Relaxed point defects in Zn5Mg4Al5BeNaLi4Te20 (I-4)

Each is one defect in a periodic cell, named by the atoms that it adds and removes. Nearby atoms may have rearranged, and its site needn't be the most stable one. Unless it was free, the lattice is the bulk crystal's, which may come from another functional.

Al in place of one Li atom (Al11Be2Li7Mg8Na2Te40Zn10, charge +2), relaxed in r2SCAN:
80
Lattice="0 0 12.2809 14.0416 0 0 0 14.0416 0" pbc="T T T"
Al 6.96 7.073 0.024
Al 12.607 4.177 0.073
Mg 2.76 5.693 0.117
Mg 11.253 8.437 0.117
Al 1.417 9.874 0.106
Te 2.172 0.711 1.435
Te 6.174 2.268 1.443
Te 7.889 11.764 1.445
Te 11.88 13.363 1.456
Te 10.587 3.43 1.572
Te 0.52 5.02 1.65
Te 5.007 6.37 1.606
Te 8.983 7.645 1.575
Te 3.456 10.611 1.578
Te 13.525 8.996 1.684
Li 1.426 2.82 3.009
Li 12.592 11.215 3.014
Zn 2.75 12.693 3.043
Zn 11.283 1.354 3.058
Zn 5.661 4.285 3.087
Li 9.877 5.578 3.1
Be 0.015 7.006 3.074
Li 4.188 8.488 3.132
Zn 8.37 9.736 3.089
Na 7.024 14.024 3.058
Te 13.381 1.975 4.535
Te 3.588 3.541 4.547
Te 12.06 6.501 4.47
Te 2.017 7.513 4.495
Te 10.439 10.478 4.549
Te 0.662 12.055 4.522
Te 9.24 0.889 4.718
Te 7.715 4.892 4.66
Te 6.326 9.158 4.711
Te 4.777 13.161 4.698
Mg 12.645 4.227 6.008
Al 2.787 5.518 6.039
Al 11.233 8.474 6.034
Mg 1.387 9.804 6.022
Zn 7.125 7.039 6.12
Al 14.018 14.019 6.12
Mg 4.15 1.357 6.194
Al 8.504 2.905 6.19
Al 5.583 11.2 6.242
Mg 9.814 12.647 6.233
Te 0.845 4.774 7.598
Te 4.894 6.277 7.648
Te 9.198 7.751 7.608
Te 13.184 9.286 7.572
Te 1.977 0.599 7.732
Te 10.495 3.572 7.724
Te 3.568 10.388 7.71
Te 12.048 13.383 7.733
Te 6.45 2.073 7.829
Te 7.517 12.132 7.799
Zn 1.338 2.707 9.123
Zn 9.814 5.683 9.095
Li 8.479 9.92 9.148
Al 5.594 4.211 9.184
Na 13.961 7.023 9.226
Zn 12.684 11.298 9.225
Be 7.018 0.003 9.295
Li 11.264 1.434 9.276
Zn 4.256 8.406 9.289
Li 2.82 12.533 9.259
Te 9.033 0.509 10.608
Te 7.648 5.01 10.65
Te 5.022 13.509 10.612
Te 3.496 3.473 10.651
Te 6.383 9.019 10.668
Te 10.615 10.579 10.704
Te 13.422 2.173 10.821
Te 2.206 7.894 10.833
Te 0.68 11.882 10.827
Te 11.707 6.143 10.863
Al 4.236 1.384 12.224
Mg 8.454 2.704 12.212
Mg 5.625 11.25 12.207
Al 9.865 12.582 12.207
Zn -0.001 14.027 12.278

Al in place of one Li atom (Al11Be2Li7Mg8Na2Te40Zn10, charge +1, atomic moments summing to 0.5 μB), relaxed in r2SCAN:
80
Lattice="0 0 12.2809 14.0416 0 0 0 14.0416 0" pbc="T T T"
Al 6.994 7.059 0.02
Al 12.601 4.175 0.079
Mg 11.248 8.432 0.104
Al 1.426 9.859 0.087
Mg 2.745 5.683 0.163
Te 6.16 2.261 1.447
Te 7.894 11.789 1.427
Te 11.894 13.346 1.446
Te 2.149 0.652 1.479
Te 10.583 3.422 1.573
Te 5.029 6.371 1.607
Te 8.996 7.672 1.596
Te 3.459 10.589 1.57
Te 0.494 5.024 1.682
Te 13.52 9.004 1.666
Zn 11.32 1.346 3.04
Li 1.447 2.816 3.01
Li 12.597 11.211 3.016
Zn 5.665 4.28 3.089
Li 9.864 5.572 3.102
Be 14.03 7.02 3.074
Li 4.194 8.473 3.131
Zn 8.38 9.779 3.081
Zn 2.739 12.643 3.065
Na 7.024 14.032 3.067
Te 13.399 1.978 4.54
Te 12.047 6.503 4.478
Te 1.993 7.531 4.474
Te 0.65 12.038 4.55
Te 3.592 3.56 4.558
Te 10.452 10.485 4.556
Te 9.293 0.855 4.679
Te 7.716 4.874 4.666
Te 6.335 9.195 4.675
Te 4.768 13.166 4.693
Mg 12.662 4.232 6.022
Al 2.816 5.57 6.036
Al 11.217 8.469 6.044
Mg 1.393 9.796 6.042
Zn 7.092 7.061 6.089
Al 14.038 14.029 6.135
Mg 4.2 1.377 6.209
Al 8.516 2.849 6.168
Al 5.589 11.21 6.232
Mg 9.819 12.646 6.243
Te 0.872 4.773 7.592
Te 4.872 6.431 7.55
Te 9.184 7.732 7.597
Te 13.176 9.275 7.58
Te 1.992 0.636 7.738
Te 6.548 1.953 7.749
Te 10.497 3.578 7.707
Te 3.56 10.457 7.709
Te 12.061 13.385 7.741
Te 7.539 12.068 7.803
Zn 9.792 5.67 9.126
Zn 1.325 2.718 9.186
Al 5.504 4.187 9.151
Na 13.992 7.019 9.221
Zn 4.256 8.438 9.243
Li 8.476 9.876 9.158
Zn 12.688 11.294 9.224
Li 11.231 1.44 9.257
Li 2.83 12.579 9.265
Be 7.032 14.016 9.252
Te 9.025 0.518 10.606
Te 5.027 13.528 10.621
Te 7.673 5.031 10.678
Te 6.376 9.016 10.675
Te 10.613 10.582 10.696
Te 13.362 2.152 10.823
Te 3.341 3.436 10.821
Te 2.231 7.882 10.831
Te 0.693 11.877 10.815
Te 11.738 6.145 10.852
Mg 8.433 2.735 12.202
Mg 5.624 11.257 12.19
Al 9.87 12.6 12.19
Al 4.185 1.382 12.259
Zn 0.004 14.021 12.271

Al in place of one Zn atom (Al11Be2Li8Mg8Na2Te40Zn9, charge +1), relaxed in r2SCAN:
80
Lattice="0 0 12.2809 14.0416 0 0 0 14.0416 0" pbc="T T T"
Al 12.604 4.182 0.076
Mg 2.733 5.606 0.09
Mg 11.261 8.421 0.09
Al 1.425 9.859 0.086
Te 7.889 11.782 1.427
Te 2.149 0.676 1.465
Te 6.158 2.276 1.451
Te 11.886 13.351 1.456
Te 10.591 3.433 1.586
Te 5.032 6.35 1.607
Te 9.011 7.681 1.605
Te 3.456 10.598 1.573
Te 0.506 5.026 1.675
Te 13.517 9.009 1.665
Zn 11.314 1.352 3.049
Li 1.431 2.817 3.001
Li 12.597 11.212 3.02
Al 5.658 4.273 3.077
Li 9.864 5.579 3.098
Be 14.028 7.023 3.067
Li 4.183 8.489 3.149
Zn 8.386 9.781 3.091
Zn 2.74 12.661 3.056
Na 7.034 14.023 3.066
Te 13.395 1.984 4.543
Te 3.603 3.577 4.549
Te 12.045 6.504 4.475
Te 1.981 7.552 4.468
Te 0.651 12.053 4.544
Te 10.455 10.482 4.565
Te 9.285 0.852 4.691
Te 7.682 4.862 4.664
Te 6.332 9.195 4.678
Te 4.77 13.169 4.687
Mg 12.644 4.235 6.024
Al 2.832 5.638 6.066
Al 11.205 8.46 6.052
Mg 1.387 9.817 6.054
Al -0.001 14.036 6.141
Al 8.456 2.791 6.225
Zn 6.996 7.08 6.157
Al 5.584 11.212 6.237
Mg 4.251 1.353 6.251
Mg 9.813 12.637 6.255
Te 0.88 4.749 7.557
Te 4.867 6.335 7.6
Te 9.17 7.7 7.585
Te 13.168 9.267 7.589
Te 1.993 0.657 7.731
Te 10.465 3.598 7.693
Te 3.563 10.457 7.727
Te 12.06 13.389 7.743
Te 6.497 1.995 7.806
Te 7.536 12.057 7.817
Be 7.027 0.006 9.217
Li 11.211 1.453 9.248
Zn 1.357 2.736 9.225
Li 5.576 4.195 9.161
Zn 9.767 5.665 9.186
Na 0.014 7.003 9.205
Zn 4.271 8.384 9.2
Li 8.467 9.843 9.162
Zn 12.684 11.295 9.228
Li 2.835 12.603 9.269
Te 9.009 0.528 10.622
Te 5.042 13.541 10.639
Te 3.433 3.466 10.703
Te 7.674 5.03 10.682
Te 6.361 8.997 10.693
Te 10.607 10.584 10.699
Te 13.354 2.16 10.815
Te 11.785 6.152 10.831
Te 0.689 11.883 10.819
Te 2.265 7.88 10.854
Al 4.132 1.434 12.189
Mg 8.471 2.806 12.166
Mg 5.62 11.253 12.186
Al 9.864 12.605 12.192
Al 7.065 7.024 12.267
Zn 14.031 14.037 12.269

Al in place of one Be atom (Al11BeLi8Mg8Na2Te40Zn10, charge +1), loosely relaxed in r2SCAN:
80
Lattice="0 0 12.2809 14.0416 0 0 0 14.0416 0" pbc="T T T"
Zn 0 -0.001 0.01
Al 12.553 4.143 0.031
Mg 2.859 5.626 0.046
Al 7.019 7.021 0.002
Mg 11.177 8.41 0.045
Al 1.487 9.898 0.03
Te 6.147 2.254 1.445
Te 7.887 11.787 1.445
Te 2.159 0.683 1.453
Te 11.882 13.355 1.455
Te 10.58 3.423 1.573
Te 0.558 4.931 1.587
Te 5.038 6.364 1.606
Te 8.999 7.678 1.607
Te 13.481 9.105 1.582
Te 3.459 10.617 1.575
Na 7.022 0.001 3.07
Zn 11.289 1.35 3.052
Li 1.474 2.772 3.066
Zn 5.669 4.271 3.088
Li 9.797 5.549 3.075
Al -0.001 7.019 3.07
Li 4.246 8.493 3.082
Zn 8.371 9.773 3.088
Li 12.574 11.262 3.063
Zn 2.751 12.692 3.052
Te 13.384 1.979 4.532
Te 0.657 12.06 4.535
Te 3.597 3.559 4.569
Te 11.953 6.46 4.556
Te 2.085 7.578 4.556
Te 10.446 10.481 4.566
Te 9.275 0.87 4.697
Te 7.704 4.863 4.685
Te 6.338 9.181 4.688
Te 4.768 13.171 4.693
Al -0.001 -0.001 6.139
Mg 12.648 4.157 6.095
Al 2.875 5.531 6.111
Zn 7.02 7.02 6.131
Al 11.162 8.507 6.109
Mg 1.391 9.881 6.096
Mg 4.245 1.384 6.242
Al 8.45 2.832 6.225
Al 5.59 11.21 6.226
Mg 9.797 12.655 6.242
Te 0.867 4.763 7.591
Te 4.883 6.327 7.618
Te 9.155 7.712 7.619
Te 13.168 9.275 7.589
Te 1.987 0.653 7.726
Te 10.461 3.581 7.736
Te 3.577 10.461 7.736
Te 12.052 13.387 7.727
Te 6.503 1.985 7.805
Te 7.538 12.055 7.806
Be 7.023 0 9.21
Zn 1.358 2.728 9.225
Li 5.592 4.178 9.165
Zn 9.749 5.659 9.198
Na 0 7.021 9.21
Zn 4.288 8.381 9.196
Li 8.451 9.861 9.165
Zn 12.678 11.31 9.224
Li 11.201 1.429 9.255
Li 2.843 12.613 9.256
Te 9.008 0.517 10.616
Te 5.037 13.525 10.616
Te 3.438 3.442 10.684
Te 7.674 5.032 10.696
Te 6.365 9.007 10.692
Te 10.601 10.598 10.688
Te 13.347 2.135 10.804
Te 11.786 6.149 10.829
Te 2.255 7.89 10.832
Te 0.691 11.906 10.801
Al 4.188 1.43 12.194
Mg 8.404 2.774 12.179
Mg 5.633 11.264 12.178
Al 9.851 12.61 12.197

Zn in place of one Na atom (Al20Be4Li16Mg16Na3Te80Zn21, charge +1), relaxed in r2SCAN:
160
Lattice="0 14.0416 -12.2809 14.0416 0 -12.2809 -14.0416 0 -12.2809" pbc="T T T"
Te 0.652 12.065 -32.292
Mg 1.393 9.813 -30.796
Mg -4.233 12.64 -30.599
Te -0.868 9.274 -29.261
Te 3.554 10.474 -29.122
Te -1.985 13.386 -29.1
Te -6.501 12.048 -29.034
Zn 4.266 8.391 -27.654
Li -5.62 9.83 -27.664
Na 0 7.021 -27.632
Zn -1.369 11.288 -27.612
Li 2.809 12.64 -27.6
Te 6.365 9.006 -26.165
Te -9.003 13.529 -26.216
Te 5.027 13.521 -26.231
Te -3.452 10.576 -26.144
Te -2.253 6.154 -26.003
Te 2.254 7.889 -26.003
Te 0.682 11.88 -26.026
Mg -8.42 11.259 -24.654
Mg 5.619 11.253 -24.666
Zn -0.004 0.026 -24.551
Al -4.189 12.596 -24.644
Al 9.856 12.624 -24.636
Zn 0.004 14.016 -24.551
Al -1.435 4.186 -24.48
Mg 2.791 5.627 -24.469
Mg -2.792 8.415 -24.469
Al 1.435 9.857 -24.48
Te 2.164 0.682 -23.105
Te -6.148 11.769 -23.104
Te 7.885 11.782 -23.126
Te -2.164 13.361 -23.104
Te 11.889 13.367 -23.095
Te -3.456 3.436 -22.987
Te 5.044 6.369 -22.974
Te -5.044 7.673 -22.973
Te 9.038 7.665 -22.989
Te -10.621 10.558 -23.035
Te 3.456 10.607 -22.987
Te 0.525 5.03 -22.901
Te -0.525 9.012 -22.901
Zn -2.739 1.38 -21.495
Li 1.448 2.83 -21.542
Zn 5.636 4.29 -21.453
Li -4.204 5.572 -21.452
Be 0.001 7.021 -21.508
Li 4.205 8.47 -21.453
Zn -5.637 9.753 -21.453
Zn 8.399 9.761 -21.488
Li -1.447 11.212 -21.542
Li 12.592 11.226 -21.531
Zn -11.31 12.658 -21.531
Zn 2.739 12.663 -21.496
Li -9.85 8.468 -21.442
Te -1.983 6.48 -20.094
Te -12.051 7.547 -20.082
Te 1.984 7.564 -20.094
Te -0.643 2.018 -19.993
Te 10.456 10.477 -19.997
Te 0.643 12.025 -19.994
Te -4.76 0.866 -19.856
Te 3.537 3.602 -19.948
Te -6.346 4.868 -19.888
Te 7.702 4.857 -19.879
Te -7.702 9.186 -19.879
Te 6.345 9.175 -19.888
Te -3.538 10.442 -19.949
Te -9.295 13.169 -19.881
Te 4.76 13.177 -19.857
Mg -1.414 4.246 -18.494
Al -11.206 5.586 -18.503
Al 2.829 5.657 -18.481
Al -2.829 8.387 -18.481
Al 11.205 8.456 -18.504
Mg 1.413 9.798 -18.494
Al -0.005 0.012 -18.414
Zn -7.046 7.018 -18.433
Zn 7.046 7.026 -18.433
Al 0.005 14.03 -18.414
Mg 4.239 1.399 -18.331
Al -5.602 2.836 -18.347
Al 8.467 2.832 -18.34
Al -8.467 11.211 -18.34
Al 5.602 11.207 -18.347
Mg -4.238 12.643 -18.331
Te -13.174 4.768 -16.98
Te -9.182 6.339 -16.958
Te 4.873 6.338 -16.964
Te -4.873 7.705 -16.964
Te 9.183 7.704 -16.958
Te 1.967 0.746 -16.829
Te -7.54 1.994 -16.753
Te 6.508 1.983 -16.768
Te -3.566 3.571 -16.843
Te 10.487 3.57 -16.839
Te 0.803 4.953 -16.849
Te -0.803 9.091 -16.849
Te 3.566 10.473 -16.843
Te -6.507 12.059 -16.768
Te -1.967 13.297 -16.829
Be -7.02 0 -15.352
Be 7.021 0 -15.351
Li -8.421 4.213 -15.384
Li 5.591 4.185 -15.411
Zn -4.223 5.673 -15.412
Zn 9.775 5.654 -15.372
Zn -0.001 7.023 -15.351
Zn 4.223 8.37 -15.413
Li -5.59 9.858 -15.41
Li -2.835 1.431 -15.292
Li 11.233 1.402 -15.318
Zn -12.672 2.756 -15.33
Zn 1.349 2.797 -15.291
Zn -1.349 11.245 -15.29
Li 2.836 12.613 -15.292
Te -5.038 0.514 -13.936
Te 9.014 0.52 -13.95
Te -10.589 3.467 -13.863
Te 3.451 3.455 -13.861
Te 7.677 5.036 -13.884
Te -6.275 5.054 -13.875
Te -2.069 6.218 -13.853
Te 2.069 7.824 -13.854
Te 6.274 8.988 -13.874
Te -3.451 10.588 -13.859
Te -0.683 2.149 -13.738
Te 13.359 2.163 -13.745
Te 0.683 11.894 -13.738
Al -9.852 1.447 -12.363
Al 4.185 1.419 -12.356
Mg -5.622 2.783 -12.373
Mg 8.422 2.788 -12.385
Al -7.008 7.027 -12.289
Al 7.008 7.015 -12.289
Al -1.365 4.192 -12.221
Mg 2.776 5.607 -12.21
Mg -2.777 8.435 -12.208
Al 1.364 9.851 -12.222
Te 2.153 0.675 -10.815
Te -7.894 2.274 -10.822
Te 6.156 2.261 -10.846
Te -3.421 3.484 -10.755
Te 5.003 6.378 -10.71
Te 0.542 5.037 -10.609
Te -0.542 9.005 -10.608
Na -7.021 0 -9.211
Na 7.021 0.001 -9.21
Zn -2.732 1.385 -9.25
Li 1.45 2.816 -9.25
Zn 5.641 4.283 -9.208
Li -4.191 5.574 -9.16
Be 0 7.021 -9.194
Te -1.991 6.496 -7.801
Te -0.653 1.978 -7.729
Te 3.586 3.565 -7.715
Te -4.747 0.874 -7.599
Mg -1.394 4.23 -6.234
Mg 4.233 1.402 -6.037
Te 1.984 0.657 -4.538

Mg in place of one Na atom (Al20Be4Li16Mg17Na3Te80Zn20, charge +1), relaxed in r2SCAN:
160
Lattice="0 14.0416 -12.2809 14.0416 0 -12.2809 -14.0416 0 -12.2809" pbc="T T T"
Te 0.655 12.06 -32.294
Mg 1.396 9.809 -30.797
Mg -4.231 12.641 -30.598
Te -0.866 9.274 -29.261
Te 3.558 10.464 -29.121
Te -1.983 13.387 -29.1
Te -6.5 12.049 -29.033
Zn 4.269 8.384 -27.651
Li -5.602 9.837 -27.668
Na 0 7.021 -27.63
Zn -1.362 11.29 -27.613
Li 2.816 12.623 -27.594
Te 6.366 9.005 -26.164
Te -9.005 13.528 -26.221
Te 5.029 13.521 -26.23
Te -3.442 10.579 -26.143
Te -2.254 6.155 -26.001
Te 2.255 7.887 -26.001
Te 0.686 11.88 -26.024
Mg -8.416 11.263 -24.657
Mg 5.62 11.252 -24.665
Zn -0.003 0.026 -24.55
Al -4.186 12.599 -24.646
Al 9.856 12.622 -24.637
Zn 0.005 14.017 -24.551
Al -1.436 4.186 -24.479
Mg 2.789 5.625 -24.467
Mg -2.788 8.417 -24.467
Al 1.437 9.857 -24.479
Te 2.164 0.683 -23.104
Te -6.149 11.776 -23.11
Te 7.886 11.784 -23.126
Te -2.163 13.36 -23.104
Te 11.888 13.363 -23.098
Te -3.456 3.435 -22.985
Te 5.04 6.367 -22.971
Te -5.039 7.675 -22.971
Te 9.021 7.666 -22.975
Te -10.603 10.575 -23.014
Te 3.457 10.607 -22.985
Te 0.522 5.029 -22.9
Te -0.522 9.012 -22.899
Zn -2.742 1.373 -21.5
Li 1.447 2.829 -21.547
Zn 5.648 4.285 -21.463
Li -4.201 5.574 -21.451
Be 0.001 7.021 -21.508
Li 4.203 8.469 -21.451
Zn -5.647 9.758 -21.463
Zn 8.392 9.766 -21.481
Li -1.445 11.214 -21.546
Li 12.594 11.224 -21.531
Zn -11.304 12.669 -21.521
Zn 2.744 12.671 -21.501
Li -9.848 8.466 -21.437
Te -1.983 6.487 -20.092
Te -12.05 7.543 -20.083
Te 1.984 7.556 -20.092
Te -0.642 2.002 -20.007
Te 3.554 3.583 -19.969
Te -3.553 10.459 -19.97
Te 10.455 10.478 -19.997
Te 0.644 12.042 -20.007
Te -4.758 0.866 -19.854
Te -6.34 4.868 -19.885
Te 7.703 4.858 -19.878
Te -7.703 9.185 -19.878
Te 6.341 9.175 -19.884
Te -9.287 13.17 -19.873
Te 4.76 13.177 -19.855
Mg -1.421 4.229 -18.518
Al -11.205 5.585 -18.504
Al 2.846 5.635 -18.502
Al -2.845 8.409 -18.503
Al 11.206 8.458 -18.504
Mg 1.422 9.814 -18.519
Al -0.004 0.005 -18.417
Zn -7.045 7.018 -18.432
Zn 7.046 7.026 -18.431
Al 0.005 14.038 -18.416
Mg 4.243 1.396 -18.326
Al -5.599 2.836 -18.344
Al 8.465 2.835 -18.337
Al -8.464 11.208 -18.337
Al 5.6 11.207 -18.344
Mg -4.241 12.646 -18.326
Te -13.175 4.768 -16.98
Te -9.182 6.336 -16.959
Te 4.873 6.333 -16.966
Te -4.872 7.712 -16.967
Te 9.183 7.708 -16.958
Te 0.83 4.867 -16.907
Te -0.829 9.176 -16.907
Te 1.975 0.714 -16.83
Te -7.54 1.994 -16.753
Te 6.508 1.986 -16.762
Te -3.564 3.577 -16.843
Te 10.485 3.578 -16.84
Te 3.565 10.468 -16.844
Te -6.505 12.056 -16.762
Te -1.974 13.329 -16.829
Be -7.02 0.001 -15.352
Li -8.438 4.206 -15.388
Li 5.589 4.186 -15.406
Zn -4.26 5.668 -15.412
Zn 9.774 5.659 -15.37
Mg 0 7.022 -15.352
Zn 4.261 8.378 -15.411
Li -5.587 9.857 -15.405
Be 7.021 0 -15.35
Li -2.834 1.434 -15.296
Li 11.227 1.419 -15.313
Zn -12.678 2.753 -15.332
Zn 1.358 2.759 -15.291
Zn -1.354 11.284 -15.289
Li 2.836 12.609 -15.296
Te -5.034 0.514 -13.94
Te 9.014 0.521 -13.949
Te -10.597 3.464 -13.862
Te 3.448 3.455 -13.859
Te -6.305 5.048 -13.873
Te 7.677 5.037 -13.883
Te 6.306 8.995 -13.873
Te -3.445 10.588 -13.858
Te -2.153 6.193 -13.795
Te 2.155 7.85 -13.795
Te -0.687 2.148 -13.735
Te 13.357 2.162 -13.743
Te 0.691 11.895 -13.734
Al -9.854 1.444 -12.365
Al 4.188 1.42 -12.357
Mg -5.624 2.779 -12.377
Mg 8.422 2.789 -12.384
Al -7.016 7.026 -12.286
Al 7.016 7.016 -12.286
Al -1.386 4.176 -12.2
Mg 2.792 5.598 -12.184
Mg -2.793 8.444 -12.182
Al 1.387 9.866 -12.199
Te 2.155 0.681 -10.817
Te -7.891 2.268 -10.829
Te 6.157 2.258 -10.844
Te -3.437 3.468 -10.734
Te 5.019 6.377 -10.697
Te 0.535 5.037 -10.609
Te -0.535 9.005 -10.609
Na -7.021 0.001 -9.211
Na 7.022 0 -9.206
Zn -2.736 1.374 -9.24
Li 1.449 2.818 -9.25
Zn 5.65 4.278 -9.201
Li -4.192 5.575 -9.155
Be 0 7.021 -9.193
Te -1.991 6.499 -7.802
Te -0.654 1.982 -7.731
Te 3.587 3.565 -7.716
Te -4.753 0.872 -7.592
Mg -1.395 4.233 -6.234
Mg 4.233 1.402 -6.036
Te 1.985 0.656 -4.537

Li in place of one Zn atom (Al20Be4Li17Mg16Na4Te80Zn19, charge -1), relaxed in r2SCAN:
160
Lattice="0 14.0416 -12.2809 14.0416 0 -12.2809 -14.0416 0 -12.2809" pbc="T T T"
Te 0.678 12.065 -32.328
Mg 1.401 9.828 -30.822
Mg -4.236 12.651 -30.615
Te -0.862 9.285 -29.276
Te 3.566 10.449 -29.125
Te -1.982 13.392 -29.12
Te -6.5 12.057 -29.041
Li -5.577 9.852 -27.683
Na 0.005 7.027 -27.643
Zn 4.271 8.374 -27.648
Zn -1.359 11.304 -27.628
Li 2.824 12.595 -27.591
Te 6.363 8.999 -26.165
Te -9.002 13.535 -26.218
Te 5.025 13.516 -26.233
Te -3.434 10.602 -26.145
Te -2.275 6.225 -26.007
Te 2.256 7.881 -25.991
Te 0.684 11.883 -26.021
Mg 5.595 11.238 -24.671
Mg -8.438 11.259 -24.667
Al 7.021 7.021 -24.557
Al -4.188 12.618 -24.647
Al 9.826 12.597 -24.598
Al -1.444 4.218 -24.525
Mg 2.782 5.603 -24.456
Mg -2.803 8.448 -24.453
Al 1.425 9.854 -24.476
Te 2.24 0.711 -23.088
Te -6.16 11.787 -23.132
Te 7.819 11.767 -23.117
Te 11.804 13.332 -23.089
Te -2.158 13.358 -23.102
Te -3.457 3.455 -22.999
Te 5.034 6.366 -22.962
Te -5.042 7.679 -22.958
Te 9.008 7.675 -22.962
Te -10.584 10.588 -22.999
Te 3.441 10.608 -22.978
Te 0.507 5.04 -22.904
Te -0.526 9.017 -22.89
Zn -2.779 1.332 -21.552
Li 1.453 2.812 -21.562
Li 12.591 11.231 -21.563
Zn -11.261 12.71 -21.552
Zn 5.672 4.273 -21.475
Li -4.199 5.568 -21.451
Be 0 7.015 -21.498
Li -9.842 8.474 -21.451
Zn -5.668 9.772 -21.475
Zn 8.37 9.77 -21.476
Li -1.446 11.218 -21.532
Zn 2.739 12.683 -21.496
Na -7.015 14.038 -21.48
Li 4.19 8.465 -21.44
Te -1.994 6.491 -20.098
Te 1.985 7.542 -20.082
Te -12.047 7.551 -20.098
Te -0.676 1.977 -20.046
Te 3.592 3.565 -20.003
Te -3.593 10.476 -19.999
Te 10.451 10.478 -20.004
Te 0.65 12.058 -20.005
Te -6.335 4.865 -19.874
Te 7.712 4.867 -19.875
Te -7.706 9.177 -19.875
Te 6.331 9.176 -19.876
Te -4.778 0.883 -19.849
Te -9.262 13.159 -19.849
Te 4.757 13.18 -19.847
Al 0.001 0 -18.452
Mg -1.401 4.214 -18.541
Al -11.203 5.6 -18.517
Al 2.843 5.582 -18.51
Al -2.839 8.442 -18.517
Al 11.199 8.46 -18.51
Mg 1.391 9.805 -18.508
Zn -7.021 7.021 -18.421
Zn 7.021 7.022 -18.421
Mg 4.237 1.391 -18.333
Al -5.599 2.839 -18.326
Al 8.46 2.843 -18.332
Al -8.442 11.203 -18.326
Al 5.582 11.2 -18.332
Mg -4.214 12.64 -18.302
Te -13.158 4.78 -16.993
Te 0.862 4.758 -16.995
Te -9.176 6.335 -16.967
Te 4.866 6.331 -16.967
Te -4.865 7.707 -16.968
Te 9.176 7.712 -16.967
Te -0.883 9.262 -16.993
Te 1.984 0.65 -16.838
Te 6.501 1.985 -16.76
Te -3.565 3.593 -16.844
Te 10.478 3.591 -16.838
Te 3.564 10.451 -16.838
Te -1.976 13.365 -16.796
Te -7.55 1.994 -16.745
Te -6.491 12.047 -16.745
Li -8.473 4.199 -15.391
Li 5.578 4.19 -15.402
Zn -4.27 5.668 -15.368
Zn 9.769 5.672 -15.367
Na -0.003 7.016 -15.361
Zn 4.273 8.37 -15.366
Li -5.568 9.842 -15.391
Be -7.026 0 -15.344
Be 7.027 0 -15.344
Li -2.823 1.447 -15.31
Li 11.231 1.451 -15.279
Zn 1.36 2.739 -15.347
Zn -12.71 2.78 -15.291
Zn -1.332 11.262 -15.29
Li 2.812 12.59 -15.278
Te -5.024 0.527 -13.952
Te 9.002 0.507 -13.937
Te 3.434 3.44 -13.864
Te -6.362 5.043 -13.884
Te 7.676 5.034 -13.88
Te 6.367 9.008 -13.88
Te 13.332 2.24 -13.754
Te -10.587 3.457 -13.843
Te -3.454 10.584 -13.843
Te 0.71 11.803 -13.753
Te -0.683 2.159 -13.741
Te -2.255 6.161 -13.711
Te 2.276 7.818 -13.725
Al 4.188 1.425 -12.366
Mg -5.594 2.804 -12.389
Mg 8.438 2.782 -12.386
Li -14.04 0.002 -12.281
Zn 0 0 -12.281
Al -9.824 1.445 -12.317
Al 7.021 7.021 -12.285
Al -1.424 4.188 -12.196
Mg 2.804 5.594 -12.171
Mg -2.783 8.438 -12.175
Al 1.444 9.825 -12.243
Te 6.161 2.255 -10.85
Te 2.159 0.685 -10.821
Te -7.817 2.276 -10.835
Te -3.439 3.435 -10.697
Te 5.044 6.363 -10.677
Te 0.526 5.024 -10.609
Te -0.507 9.002 -10.624
Li 1.447 2.824 -9.251
Na 7.016 0.004 -9.199
Zn -2.738 1.36 -9.214
Zn 5.669 4.27 -9.194
Li -4.189 5.577 -9.159
Be 0 7.026 -9.217
Te -1.985 6.501 -7.801
Te -0.649 1.983 -7.723
Te 3.593 3.566 -7.719
Te -4.756 0.863 -7.566
Mg -1.391 4.236 -6.227
Al 0 0 -6.11
Mg 4.214 1.402 -6.021
Te 1.977 0.676 -4.515
